Relaxed structures: Fm-3m Pt(100) on Pnma HfSi(210)

13 cells of Pt(100) on 2 of HfSi(210), with [05-1] along [1-20]; the film is strained by +4.0% and +1.4% in the plane and −4.5% along its normal. The learned potential PET-MAD placed the film on the substrate, for up to three pairs of terminations. DFT then relaxed up to 6 Å on each side of the interface, with the rest of the substrate held and the rest of the film rigid, and the same atoms of each slab alone.

The interface (Hf40Pt78Si40), relaxed in r2SCAN+rVV10:
158
Lattice="0 10.1757 0 -10.4362 0 0 0 0 35.84" pbc="T T F"
Si -9.69 1.975 6.784
Si -4.472 1.975 6.784
Si -8.575 7.062 6.784
Si -3.357 7.062 6.784
Hf -8.46 4.423 7.202
Hf -3.241 4.423 7.202
Hf -9.805 9.511 7.199
Hf -4.587 9.511 7.199
Si -5.897 3.779 7.528
Si -0.679 3.779 7.528
Si -7.149 8.866 7.526
Si -1.931 8.866 7.526
Hf -7.164 1.397 7.664
Hf -1.946 1.397 7.664
Hf -5.886 6.487 7.665
Hf -0.667 6.487 7.665
Si -9.764 4.719 9.462
Si -4.546 4.719 9.462
Si -8.503 9.806 9.461
Si -3.285 9.806 9.461
Hf -9.794 2.029 9.586
Hf -4.576 2.029 9.586
Hf -8.47 7.115 9.588
Hf -3.252 7.115 9.588
Hf -7.197 4.082 10.104
Hf -1.978 4.082 10.104
Hf -5.852 9.172 10.101
Hf -0.634 9.172 10.101
Si -7.104 1.397 10.303
Si -1.886 1.397 10.303
Si -5.942 6.486 10.304
Si -0.724 6.486 10.304
Si -8.554 2.333 11.975
Si -3.335 2.333 11.975
Si -9.71 7.421 11.975
Si -4.492 7.421 11.975
Hf -9.782 4.73 12.136
Hf -4.564 4.73 12.136
Hf -8.481 9.818 12.136
Hf -3.263 9.818 12.136
Hf -5.872 1.721 12.646
Hf -0.654 1.721 12.646
Hf -7.173 6.809 12.646
Hf -1.955 6.809 12.646
Si -7.101 4.119 12.807
Si -1.883 4.119 12.807
Si -5.944 9.207 12.807
Si -0.726 9.207 12.807
Si -8.561 5.058 14.525
Si -3.341 5.079 14.506
Si -9.71 10.16 14.491
Si -4.48 10.169 14.518
Hf -8.467 2.391 14.672
Hf -3.245 2.395 14.668
Hf -9.803 7.469 14.652
Hf -4.557 7.494 14.663
Hf -0.659 4.466 15.227
Hf -7.167 9.545 15.204
Hf -1.95 9.551 15.248
Si -5.92 1.768 15.346
Si -0.68 1.771 15.291
Hf -5.871 4.451 15.327
Si -7.109 6.832 15.265
Si -1.882 6.864 15.355
Si -8.507 7.784 16.924
Si -9.762 2.705 17.069
Si -4.539 2.75 17.103
Si -3.285 7.821 17.082
Hf -4.592 0.073 17.248
Hf -3.241 5.126 17.191
Hf -9.792 10.147 17.187
Hf -8.451 5.133 17.265
Hf -5.823 7.152 17.513
Hf -7.266 2.021 17.64
Hf -1.953 2.068 17.557
Hf -0.572 7.199 17.755
Si -7.124 9.445 17.848
Si -0.719 4.467 17.943
Si -1.997 9.586 17.97
Si -5.912 4.471 18.204
Pt -9.566 1.77 19.32
Pt -2.764 7.145 19.332
Pt -8.576 7.925 19.277
Pt -5.266 2.343 19.415
Pt -3.09 0.73 19.635
Pt -10.007 5.515 19.641
Pt -4.941 8.752 19.555
Pt -0.424 9.508 19.632
Pt -7.8 3.882 19.657
Pt -3.944 4.726 19.693
Pt -7.085 0.319 19.828
Pt -1.584 3.243 19.827
Pt -6.341 6.248 19.846
Pt -0.262 7.516 21.443
Pt -1.892 5.311 21.527
Pt -2.666 8.997 21.533
Pt -5.07 0.475 21.641
Pt -1.015 1.225 21.575
Pt -9.853 3.57 21.6
Pt -4.294 6.747 21.623
Pt -6.756 8.291 21.628
Pt -9.075 9.866 21.594
Pt -7.539 2.063 21.73
Pt -3.495 2.76 21.651
Pt -5.883 4.267 21.698
Pt -8.332 5.971 21.666
Pt -7.095 0.052 23.531
Pt -3.039 0.817 23.488
Pt -9.539 1.614 23.525
Pt -1.464 3.223 23.464
Pt -7.924 4.007 23.546
Pt -3.859 4.772 23.5
Pt -10.35 5.568 23.476
Pt -6.29 6.324 23.515
Pt -2.264 7.135 23.489
Pt -8.734 7.906 23.512
Pt -4.684 8.675 23.501
Pt -0.674 9.43 23.461
Pt -5.467 2.388 23.555
Pt -5.089 0.458 25.361
Pt -1.075 1.24 25.361
Pt -7.498 2.023 25.361
Pt -3.484 2.806 25.361
Pt -9.906 3.589 25.361
Pt -5.892 4.371 25.361
Pt -1.878 5.154 25.361
Pt -8.3 5.937 25.361
Pt -4.287 6.72 25.361
Pt -0.273 7.502 25.361
Pt -6.695 8.285 25.361
Pt -2.681 9.068 25.361
Pt -9.103 9.851 25.361
Pt -7.095 0.067 27.234
Pt -3.081 0.85 27.234
Pt -9.503 1.632 27.234
Pt -5.489 2.415 27.234
Pt -1.475 3.198 27.234
Pt -7.898 3.981 27.234
Pt -3.884 4.763 27.234
Pt -10.306 5.546 27.234
Pt -6.292 6.329 27.234
Pt -2.278 7.112 27.234
Pt -8.7 7.894 27.234
Pt -4.686 8.677 27.234
Pt -0.672 9.46 27.234
Pt -5.088 0.46 29.061
Pt -1.074 1.243 29.061
Pt -7.496 2.025 29.061
Pt -3.482 2.808 29.061
Pt -9.904 3.591 29.061
Pt -5.89 4.374 29.061
Pt -1.876 5.156 29.061
Pt -8.299 5.939 29.061
Pt -4.285 6.722 29.061
Pt -0.271 7.505 29.061
Pt -6.693 8.287 29.061
Pt -2.679 9.07 29.061
Pt -9.101 9.853 29.061

The strained slab of Fm-3m Pt(100) alone (Pt78), relaxed in r2SCAN+rVV10:
78
Lattice="0 10.1757 0 -10.4362 0 0 0 0 22.4" pbc="T T F"
Pt -7.065 0.008 6.6
Pt -3.05 0.789 6.6
Pt -9.473 1.573 6.6
Pt -5.461 2.356 6.6
Pt -1.444 3.138 6.6
Pt -7.867 3.921 6.6
Pt -3.854 4.705 6.6
Pt -10.275 5.486 6.6
Pt -6.261 6.27 6.6
Pt -2.248 7.053 6.6
Pt -8.67 7.835 6.6
Pt -4.656 8.618 6.6
Pt -0.643 9.4 6.6
Pt -5.058 0.399 8.421
Pt -1.044 1.181 8.422
Pt -7.467 1.964 8.422
Pt -3.453 2.747 8.42
Pt -9.875 3.529 8.422
Pt -5.861 4.313 8.422
Pt -1.847 5.095 8.421
Pt -8.269 5.878 8.421
Pt -4.256 6.661 8.422
Pt -0.242 7.443 8.421
Pt -6.664 8.226 8.421
Pt -2.65 9.009 8.423
Pt -9.072 9.791 8.421
Pt -7.067 0.007 10.276
Pt -3.053 0.79 10.276
Pt -9.475 1.572 10.276
Pt -5.461 2.355 10.276
Pt -1.447 3.138 10.276
Pt -7.869 3.921 10.276
Pt -3.855 4.703 10.276
Pt -10.278 5.486 10.276
Pt -6.264 6.269 10.276
Pt -2.25 7.051 10.276
Pt -8.672 7.834 10.276
Pt -4.659 8.617 10.276
Pt -0.644 9.399 10.276
Pt -5.06 0.398 12.137
Pt -1.046 1.181 12.137
Pt -7.468 1.964 12.137
Pt -3.454 2.747 12.137
Pt -9.877 3.529 12.137
Pt -5.863 4.312 12.137
Pt -1.849 5.095 12.137
Pt -8.271 5.878 12.137
Pt -4.257 6.66 12.137
Pt -0.243 7.443 12.137
Pt -6.665 8.226 12.137
Pt -2.651 9.008 12.137
Pt -9.074 9.791 12.137
Pt -7.065 0.007 14.01
Pt -3.051 0.79 14.01
Pt -9.474 1.573 14.01
Pt -5.46 2.356 14.01
Pt -1.446 3.138 14.01
Pt -7.868 3.921 14.01
Pt -3.854 4.704 14.01
Pt -10.276 5.487 14.01
Pt -6.263 6.269 14.01
Pt -2.248 7.052 14.01
Pt -8.671 7.835 14.01
Pt -4.657 8.618 14.01
Pt -0.643 9.4 14.01
Pt -5.058 0.401 15.837
Pt -1.044 1.183 15.837
Pt -7.466 1.966 15.837
Pt -3.452 2.749 15.837
Pt -9.875 3.531 15.837
Pt -5.861 4.314 15.837
Pt -1.847 5.097 15.837
Pt -8.269 5.88 15.837
Pt -4.255 6.663 15.837
Pt -0.241 7.445 15.837
Pt -6.664 8.228 15.837
Pt -2.65 9.011 15.837
Pt -9.072 9.793 15.837
